Relaxed structures from a DFT study of SiHMe3 adsorbed on α-quartz SiO2(0001) with 9.7 geminal silanols per nm²

They can include metastable forms and reference structures, such as a clean host or a free molecule. Learned potentials proposed many of the starting structures, and made any amorphous part.

A slab (C3H38O84Si36), relaxed in r2SCAN+rVV10 with the first 56 atoms held:
161
Lattice="12.8783 0 0 -6.4392 11.153 0 0 0 30" pbc="T T F"
O 4.898 0.035 5
H 0.004 0.703 5.009
O 0.299 1.628 5
H 8.283 2.296 5.009
O 8.578 3.221 5
H 3.683 3.89 5.009
O 3.978 4.815 5
H -0.916 5.483 5.009
O -0.621 6.408 5
H 7.363 7.076 5.009
O 7.658 8.001 5
H 2.764 8.669 5.009
O 3.058 9.595 5
H -1.836 10.263 5.009
H 6.634 0.006 5.192
H 2.035 1.599 5.192
H 10.314 3.192 5.192
H 5.714 4.786 5.192
H 1.115 6.379 5.192
H -3.485 7.972 5.192
H 4.794 9.565 5.192
O 7.541 0.274 5.441
O 2.942 1.867 5.441
O -1.658 3.46 5.441
O 6.621 5.053 5.441
O 2.022 6.647 5.441
O -2.578 8.24 5.441
O 5.701 9.833 5.441
Si 4.106 0.968 6.098
Si -0.493 2.562 6.098
Si 7.786 4.155 6.098
Si 3.187 5.748 6.098
Si -1.413 7.341 6.098
Si 6.866 8.935 6.098
Si 2.267 10.528 6.098
O 9.677 0.513 6.697
O 5.077 2.107 6.697
O 0.478 3.7 6.697
O 8.757 5.293 6.697
O 4.157 6.887 6.697
O -0.442 8.48 6.697
O -5.042 10.073 6.697
O -0.869 1.538 7.291
O 7.41 3.131 7.291
O 2.81 4.724 7.291
O -1.789 6.317 7.291
O 6.49 7.911 7.291
O 1.891 9.504 7.291
O -2.709 11.097 7.291
Si 10.744 0.739 7.89
Si 6.144 2.333 7.89
Si 1.545 3.926 7.89
Si -3.054 5.519 7.89
Si 5.224 7.113 7.89
Si 0.625 8.706 7.89
Si -3.974 10.299 7.89
O 6.628 0.914 8.478
O 2.015 2.505 8.482
O 10.298 4.1 8.486
O 5.696 5.692 8.483
O 1.097 7.286 8.486
O -3.502 8.879 8.486
O 4.776 10.473 8.488
O 10.065 1.574 9.095
O 5.466 3.165 9.097
O 0.865 4.761 9.095
O 9.145 6.354 9.095
O 4.543 7.946 9.094
O -0.052 9.542 9.095
O -4.651 11.134 9.096
Si 1.747 1.476 9.698
Si 10.026 3.068 9.699
Si 5.426 4.661 9.698
Si 0.826 6.255 9.7
Si -3.774 7.848 9.7
Si 4.502 9.44 9.7
Si -0.089 11.039 9.692
O 4.895 0.106 10.352
O 0.294 1.682 10.374
O 8.573 3.277 10.374
O 3.973 4.867 10.373
O -0.624 6.468 10.38
O 7.651 8.056 10.374
O 3.048 9.647 10.374
O 7.486 0.119 10.819
O 2.89 1.723 10.814
O -1.711 3.303 10.821
O 6.569 4.9 10.816
O 1.969 6.49 10.819
O -2.633 8.084 10.822
O 5.641 9.671 10.824
Si 4.187 1.032 11.473
Si -0.412 2.621 11.486
Si 7.866 4.219 11.482
Si 3.266 5.807 11.484
Si -1.335 7.406 11.49
Si 6.941 8.991 11.487
Si 2.343 10.588 11.486
O 9.856 0.527 11.988
O 5.252 2.122 11.999
O 0.657 3.715 11.992
O 8.936 5.313 11.988
O 4.336 6.901 11.988
O -0.272 8.506 12
O -4.877 10.091 11.997
O 3.737 0.173 12.759
O -0.861 1.79 12.798
O 7.415 3.392 12.795
O 2.82 4.977 12.797
O -1.782 6.572 12.801
O 6.497 8.156 12.799
O 1.895 9.759 12.799
Si 10.767 0.883 13.282
Si 6.174 2.476 13.284
Si 1.576 4.064 13.282
Si -3.03 5.663 13.283
Si 5.245 7.255 13.284
Si 0.649 8.851 13.29
Si -3.946 10.439 13.279
O 6.941 1.226 13.973
O 2.326 2.813 13.981
O -2.288 4.41 13.989
O 5.981 6.004 13.999
O 1.4 7.594 13.982
O -3.209 9.184 13.985
O 5.069 10.786 13.993
H 6.507 0.388 14.221
H 1.928 1.941 14.176
H 10.179 3.544 14.179
H 5.574 5.134 14.183
H 0.989 6.73 14.181
H -3.625 8.323 14.186
H 4.66 9.918 14.18
H 0.619 0.001 14.266
O 1.575 0.184 14.298
H 8.887 1.583 14.275
O 9.842 1.778 14.292
H 4.309 3.148 14.313
O 5.258 3.368 14.307
H -0.3 4.763 14.289
O 0.655 4.953 14.303
H 7.969 6.358 14.287
O 8.923 6.552 14.299
H 3.367 7.959 14.278
O 4.321 8.154 14.291
H -1.221 9.564 14.301
O -0.262 9.73 14.326
H 4.302 0.748 15.239
Si 4.282 0.766 16.733
H 6.465 1.925 16.943
H 2.186 2.094 16.904
H 3.6 3.147 16.918
H -3.872 10.142 16.946
H 6.676 0.172 16.983
H -2.249 9.452 16.965
C 6.041 0.993 17.322
C 3.206 2.194 17.279
C -2.856 10.288 17.317
H 6.089 1.022 18.414
H 3.158 2.246 18.37
H -2.886 10.244 18.409

A slab (C3H38O84Si36), relaxed in r2SCAN+rVV10 with the first 56 atoms held:
161
Lattice="12.8783 0 0 -6.4392 11.153 0 0 0 30" pbc="T T F"
O 4.898 0.035 5
H 0.004 0.703 5.009
O 0.299 1.628 5
H 8.283 2.296 5.009
O 8.578 3.221 5
H 3.683 3.89 5.009
O 3.978 4.815 5
H -0.916 5.483 5.009
O -0.621 6.408 5
H 7.363 7.076 5.009
O 7.658 8.001 5
H 2.764 8.669 5.009
O 3.058 9.595 5
H -1.836 10.263 5.009
H 6.634 0.006 5.192
H 2.035 1.599 5.192
H 10.314 3.192 5.192
H 5.714 4.786 5.192
H 1.115 6.379 5.192
H -3.485 7.972 5.192
H 4.794 9.565 5.192
O 7.541 0.274 5.441
O 2.942 1.867 5.441
O -1.658 3.46 5.441
O 6.621 5.053 5.441
O 2.022 6.647 5.441
O -2.578 8.24 5.441
O 5.701 9.833 5.441
Si 4.106 0.968 6.098
Si -0.493 2.562 6.098
Si 7.786 4.155 6.098
Si 3.187 5.748 6.098
Si -1.413 7.341 6.098
Si 6.866 8.935 6.098
Si 2.267 10.528 6.098
O 9.677 0.513 6.697
O 5.077 2.107 6.697
O 0.478 3.7 6.697
O 8.757 5.293 6.697
O 4.157 6.887 6.697
O -0.442 8.48 6.697
O -5.042 10.073 6.697
O -0.869 1.538 7.291
O 7.41 3.131 7.291
O 2.81 4.724 7.291
O -1.789 6.317 7.291
O 6.49 7.911 7.291
O 1.891 9.504 7.291
O -2.709 11.097 7.291
Si 10.744 0.739 7.89
Si 6.144 2.333 7.89
Si 1.545 3.926 7.89
Si -3.054 5.519 7.89
Si 5.224 7.113 7.89
Si 0.625 8.706 7.89
Si -3.974 10.299 7.89
O 6.615 0.913 8.487
O 2.014 2.505 8.486
O 10.297 4.099 8.484
O 5.703 5.693 8.479
O 1.096 7.286 8.485
O -3.501 8.879 8.484
O 4.775 10.472 8.486
O 10.063 1.573 9.094
O 5.466 3.168 9.095
O 0.869 4.762 9.096
O 9.148 6.354 9.096
O 4.546 7.946 9.097
O -0.054 9.541 9.095
O -4.653 11.132 9.095
Si 1.743 1.473 9.699
Si 10.024 3.068 9.697
Si 5.428 4.664 9.693
Si 0.829 6.256 9.701
Si -3.769 7.849 9.7
Si 4.506 9.44 9.7
Si -0.094 11.035 9.701
O 4.894 0.092 10.38
O 0.288 1.674 10.372
O 8.571 3.278 10.371
O 3.973 4.878 10.358
O -0.623 6.461 10.38
O 7.657 8.056 10.376
O 3.054 9.646 10.379
O 7.489 0.117 10.82
O 2.884 1.711 10.82
O -1.713 3.303 10.818
O 6.566 4.9 10.817
O 1.973 6.499 10.818
O -2.625 8.088 10.817
O 5.649 9.677 10.818
Si 4.184 1.034 11.487
Si -0.415 2.618 11.482
Si 7.865 4.219 11.481
Si 3.269 5.808 11.478
Si -1.33 7.404 11.488
Si 6.948 8.997 11.484
Si 2.347 10.589 11.488
O 9.856 0.531 11.989
O 5.249 2.134 11.992
O 0.66 3.706 11.982
O 8.933 5.316 11.984
O 4.342 6.893 11.997
O -0.257 8.493 11.997
O -4.862 10.094 11.987
O 3.733 0.209 12.803
O -0.866 1.796 12.799
O 7.417 3.391 12.794
O 2.817 4.96 12.773
O -1.789 6.58 12.801
O 6.498 8.17 12.798
O 1.896 9.765 12.804
Si 10.762 0.893 13.285
Si 6.164 2.492 13.283
Si 1.56 4.082 13.279
Si -3.04 5.675 13.281
Si 5.246 7.269 13.289
Si 0.648 8.86 13.293
Si -3.957 10.455 13.284
O 6.899 1.242 13.999
O 2.275 2.843 14.035
O -2.301 4.426 13.995
O 5.99 6.032 14.023
O 1.383 7.62 14.027
O -3.219 9.207 14.002
O 5.06 10.8 14.006
H 6.491 0.371 14.18
H 1.873 1.965 14.188
H 10.172 3.555 14.179
H -0.335 4.808 14.232
O 0.619 5.005 14.249
H 5.572 5.168 14.213
H 0.986 6.737 14.181
H -3.627 8.337 14.183
H 4.655 9.926 14.179
H 0.599 0.003 14.278
O 1.552 0.201 14.287
H 8.881 1.6 14.279
O 9.835 1.796 14.287
H 4.298 3.223 14.309
O 5.254 3.401 14.293
H 7.957 6.378 14.278
O 8.911 6.573 14.287
H 3.378 7.961 14.309
O 4.323 8.191 14.275
H -1.235 9.569 14.282
O -0.281 9.767 14.289
H 3.297 5.535 15.382
Si 3.264 5.523 16.878
H 3.764 3.099 17.102
H 5.249 4.047 17.136
H 0.999 4.53 17.069
H 0.91 6.289 17.066
H 5.092 7.187 17.114
H 3.519 7.979 17.156
C 1.484 5.437 17.435
C 4.211 4.025 17.472
C 4.07 7.096 17.486
H 1.423 5.438 18.527
H 4.212 3.981 18.564
H 4.104 7.114 18.578

A slab (C3H38O84Si36), relaxed in r2SCAN+rVV10 with the first 56 atoms held:
161
Lattice="12.8783 0 0 -6.4392 11.153 0 0 0 30" pbc="T T F"
O 4.898 0.035 5
H 0.004 0.703 5.009
O 0.299 1.628 5
H 8.283 2.296 5.009
O 8.578 3.221 5
H 3.683 3.89 5.009
O 3.978 4.815 5
H -0.916 5.483 5.009
O -0.621 6.408 5
H 7.363 7.076 5.009
O 7.658 8.001 5
H 2.764 8.669 5.009
O 3.058 9.595 5
H -1.836 10.263 5.009
H 6.634 0.006 5.192
H 2.035 1.599 5.192
H 10.314 3.192 5.192
H 5.714 4.786 5.192
H 1.115 6.379 5.192
H -3.485 7.972 5.192
H 4.794 9.565 5.192
O 7.541 0.274 5.441
O 2.942 1.867 5.441
O -1.658 3.46 5.441
O 6.621 5.053 5.441
O 2.022 6.647 5.441
O -2.578 8.24 5.441
O 5.701 9.833 5.441
Si 4.106 0.968 6.098
Si -0.493 2.562 6.098
Si 7.786 4.155 6.098
Si 3.187 5.748 6.098
Si -1.413 7.341 6.098
Si 6.866 8.935 6.098
Si 2.267 10.528 6.098
O 9.677 0.513 6.697
O 5.077 2.107 6.697
O 0.478 3.7 6.697
O 8.757 5.293 6.697
O 4.157 6.887 6.697
O -0.442 8.48 6.697
O -5.042 10.073 6.697
O -0.869 1.538 7.291
O 7.41 3.131 7.291
O 2.81 4.724 7.291
O -1.789 6.317 7.291
O 6.49 7.911 7.291
O 1.891 9.504 7.291
O -2.709 11.097 7.291
Si 10.744 0.739 7.89
Si 6.144 2.333 7.89
Si 1.545 3.926 7.89
Si -3.054 5.519 7.89
Si 5.224 7.113 7.89
Si 0.625 8.706 7.89
Si -3.974 10.299 7.89
O 6.616 0.913 8.486
O 2.018 2.507 8.487
O 10.295 4.099 8.486
O 5.695 5.692 8.484
O 1.098 7.286 8.485
O -3.501 8.88 8.486
O 4.781 10.471 8.478
O 10.067 1.571 9.097
O 5.464 3.167 9.095
O 0.868 4.762 9.096
O 9.146 6.355 9.095
O 4.544 7.946 9.094
O -0.052 9.541 9.096
O -4.652 11.136 9.095
Si 1.75 1.476 9.702
Si 10.026 3.066 9.7
Si 5.426 4.662 9.698
Si 0.83 6.256 9.7
Si -3.77 7.849 9.7
Si 4.506 9.442 9.692
Si -0.092 11.035 9.701
O 4.896 0.088 10.38
O 0.3 1.688 10.381
O 8.571 3.268 10.372
O 3.976 4.87 10.379
O -0.621 6.465 10.379
O 7.656 8.058 10.377
O 3.052 9.656 10.361
O 7.489 0.121 10.821
O 2.895 1.713 10.819
O -1.711 3.304 10.819
O 6.572 4.899 10.814
O 1.974 6.494 10.819
O -2.626 8.086 10.819
O 5.644 9.678 10.815
Si 4.19 1.03 11.49
Si -0.411 2.629 11.489
Si 7.868 4.216 11.479
Si 3.27 5.812 11.488
Si -1.331 7.403 11.489
Si 6.945 9.003 11.48
Si 2.353 10.594 11.477
O 9.863 0.534 11.983
O 5.261 2.121 11.998
O 0.652 3.729 11.996
O 8.945 5.306 11.975
O 4.341 6.907 11.992
O -0.263 8.496 12.001
O -4.873 10.111 11.976
O 3.735 0.201 12.802
O -0.86 1.799 12.801
O 7.418 3.397 12.798
O 2.817 4.986 12.801
O -1.785 6.57 12.797
O 6.499 8.178 12.798
O 1.915 9.755 12.787
Si 10.768 0.891 13.282
Si 6.173 2.489 13.289
Si 1.566 4.083 13.289
Si -3.036 5.663 13.278
Si 5.252 7.268 13.284
Si 0.662 8.86 13.282
Si -3.959 10.447 13.273
O 6.92 1.248 14.007
O 2.305 2.829 13.996
O -2.301 4.417 14
O 5.998 6.019 13.993
O 1.396 7.613 14.005
O -3.229 9.179 13.961
O 5.069 10.794 13.994
H -3.646 8.31 14.137
H 6.519 0.373 14.19
H 1.895 1.964 14.189
H 10.17 3.546 14.183
H 5.589 5.152 14.185
H 0.979 6.751 14.206
H 4.66 9.926 14.185
O 1.566 0.182 14.299
H 8.884 1.59 14.279
O 9.839 1.785 14.288
H 4.295 3.192 14.292
O 5.248 3.391 14.293
H -0.304 4.797 14.31
O 0.651 4.985 14.303
H 7.95 6.362 14.264
O 8.904 6.562 14.273
H 3.374 7.965 14.289
O 4.328 8.162 14.295
H -1.191 9.585 14.315
O -0.241 9.788 14.283
H -5.827 11.141 14.297
H -1.629 7.519 15.344
H -2.364 10.617 16.184
C -1.396 7.356 16.397
H -4.565 8.57 16.356
H -0.321 7.499 16.531
H -1.63 6.314 16.628
H -0.882 10.486 17.142
C -1.959 10.308 17.151
C -4.21 8.239 17.334
H 8.405 7.186 17.448
Si -2.368 8.515 17.507
H -2.4 10.96 17.909
H -4.759 8.805 18.091
H -1.973 8.214 18.914
